Relaxed structures from a DFT study of CH3NCH2 adsorbed on Al-terminated Al3Ta(110)

They can include metastable forms and reference structures, such as a clean host or a free molecule. Learned potentials proposed many of the starting structures, and made any amorphous part.

A slab (Al66C2H5NTa18), relaxed in rev-vdW-DF2 with the first 48 atoms held:
92
Lattice="10.8783 0 0 -2.7196 12.8247 0 0 0 25" pbc="T T F"
Al 1.36 2.138 6
Al 4.079 2.138 6
Al 6.799 2.138 6
Al 9.518 2.138 6
Al -1.36 6.412 6
Al 1.36 6.412 6
Al 4.079 6.412 6
Al 6.799 6.412 6
Al -1.36 10.687 6
Al 1.36 10.687 6
Al 4.079 10.687 6
Al 6.799 10.687 6
Al 0 0 7.36
Ta 2.72 0 7.36
Al 5.439 0 7.36
Ta 8.159 0 7.36
Ta 0 4.275 7.36
Al 2.72 4.275 7.36
Ta 5.439 4.275 7.36
Al 8.159 4.275 7.36
Al 0 8.55 7.36
Ta 2.72 8.55 7.36
Al 5.439 8.55 7.36
Ta 8.159 8.55 7.36
Al 1.36 2.138 8.72
Al 4.079 2.138 8.72
Al 6.799 2.138 8.72
Al 9.518 2.138 8.72
Al -1.36 6.412 8.72
Al 1.36 6.412 8.72
Al 4.079 6.412 8.72
Al 6.799 6.412 8.72
Al -1.36 10.687 8.72
Al 1.36 10.687 8.72
Al 4.079 10.687 8.72
Al 6.799 10.687 8.72
Ta 0 0 10.079
Al 2.72 0 10.079
Ta 5.439 0 10.079
Al 8.159 0 10.079
Al 0 4.275 10.079
Ta 2.72 4.275 10.079
Al 5.439 4.275 10.079
Ta 8.159 4.275 10.079
Ta 0 8.55 10.079
Al 2.72 8.55 10.079
Ta 5.439 8.55 10.079
Al 8.159 8.55 10.079
Al 1.37 2.128 11.441
Al 4.068 2.13 11.441
Al 6.792 2.14 11.421
Al 9.527 2.139 11.421
Al 1.355 6.419 11.407
Al 4.085 6.422 11.405
Al 6.801 6.417 11.406
Al 9.516 6.413 11.405
Al -1.359 10.694 11.405
Al 1.359 10.694 11.406
Al 4.079 10.689 11.417
Al 6.799 10.689 11.413
Ta -0.005 4.293 12.769
Ta 5.446 4.297 12.769
Ta 2.72 8.531 12.793
Ta 8.159 8.544 12.781
Ta 5.438 12.818 12.782
Al 2.72 4.327 12.889
Ta 0.001 12.8 12.886
Al 5.445 0.011 13.029
Al 10.872 0.014 13.028
Al 8.159 4.277 12.998
Al -0.002 8.525 12.988
Al 5.442 8.553 13.004
Al 6.8 6.413 14.041
Al 9.514 6.411 14.041
Al -1.377 10.635 14.026
Al 1.38 10.632 14.03
Al 1.282 2.248 14.086
Al 6.822 2.152 14.064
Al 9.495 2.152 14.064
Al 4.159 2.25 14.086
Al 1.349 6.409 14.054
Al 4.095 6.411 14.054
Al 4.084 10.684 14.055
Al 6.794 10.687 14.051
C 2.721 0.491 15.258
N 2.72 1.988 15.367
H 1.837 0.086 15.787
H 3.607 0.087 15.787
C 2.719 2.545 16.73
H 2.712 3.645 16.681
H 1.828 2.209 17.286
H 3.618 2.221 17.282

A slab (Al66C2H5NTa18), relaxed in rev-vdW-DF2 with the first 48 atoms held:
92
Lattice="10.8783 0 0 -2.7196 12.8247 0 0 0 25" pbc="T T F"
Al 1.36 2.138 6
Al 4.079 2.138 6
Al 6.799 2.138 6
Al 9.518 2.138 6
Al -1.36 6.412 6
Al 1.36 6.412 6
Al 4.079 6.412 6
Al 6.799 6.412 6
Al -1.36 10.687 6
Al 1.36 10.687 6
Al 4.079 10.687 6
Al 6.799 10.687 6
Al 0 0 7.36
Ta 2.72 0 7.36
Al 5.439 0 7.36
Ta 8.159 0 7.36
Ta 0 4.275 7.36
Al 2.72 4.275 7.36
Ta 5.439 4.275 7.36
Al 8.159 4.275 7.36
Al 0 8.55 7.36
Ta 2.72 8.55 7.36
Al 5.439 8.55 7.36
Ta 8.159 8.55 7.36
Al 1.36 2.138 8.72
Al 4.079 2.138 8.72
Al 6.799 2.138 8.72
Al 9.518 2.138 8.72
Al -1.36 6.412 8.72
Al 1.36 6.412 8.72
Al 4.079 6.412 8.72
Al 6.799 6.412 8.72
Al -1.36 10.687 8.72
Al 1.36 10.687 8.72
Al 4.079 10.687 8.72
Al 6.799 10.687 8.72
Ta 0 0 10.079
Al 2.72 0 10.079
Ta 5.439 0 10.079
Al 8.159 0 10.079
Al 0 4.275 10.079
Ta 2.72 4.275 10.079
Al 5.439 4.275 10.079
Ta 8.159 4.275 10.079
Ta 0 8.55 10.079
Al 2.72 8.55 10.079
Ta 5.439 8.55 10.079
Al 8.159 8.55 10.079
Al 1.365 2.132 11.394
Al 9.515 2.131 11.401
Al 6.795 2.157 11.434
Al -1.355 6.416 11.405
Al 1.366 6.41 11.413
Al 4.084 6.397 11.423
Al 6.796 6.403 11.402
Al -1.369 10.677 11.404
Al 1.355 10.68 11.408
Al 4.074 10.685 11.412
Al 6.793 10.685 11.406
Al 4.086 2.149 11.478
Ta 0.018 4.287 12.771
Ta 2.722 8.546 12.792
Ta 8.154 8.552 12.778
Ta -0.04 12.796 12.757
Ta 5.425 12.815 12.783
Ta 5.481 4.269 12.924
Al 8.204 4.289 12.935
Al 5.412 0.022 12.976
Al 2.73 4.232 13.026
Al 0 8.55 12.999
Al 5.435 8.563 12.99
Al 8.132 12.807 12.984
Al 1.27 2.107 14.012
Al 9.537 2.141 14.031
Al -1.344 6.419 14.043
Al 1.365 6.411 14.049
Al 6.83 6.461 14.022
Al -1.372 10.685 14.038
Al 1.343 10.691 14.046
Al 6.786 10.685 14.045
Al 6.914 2.091 14.071
Al 4.081 6.425 14.069
Al 4.062 10.686 14.052
Al 3.858 1.971 14.181
N 5.95 3.322 15.154
C 4.74 2.725 15.781
H 7.691 4.398 15.784
H 4.11 3.531 16.211
C 6.714 4.065 16.171
H 6.141 4.952 16.503
H 5.018 2.045 16.61
H 6.89 3.422 17.052
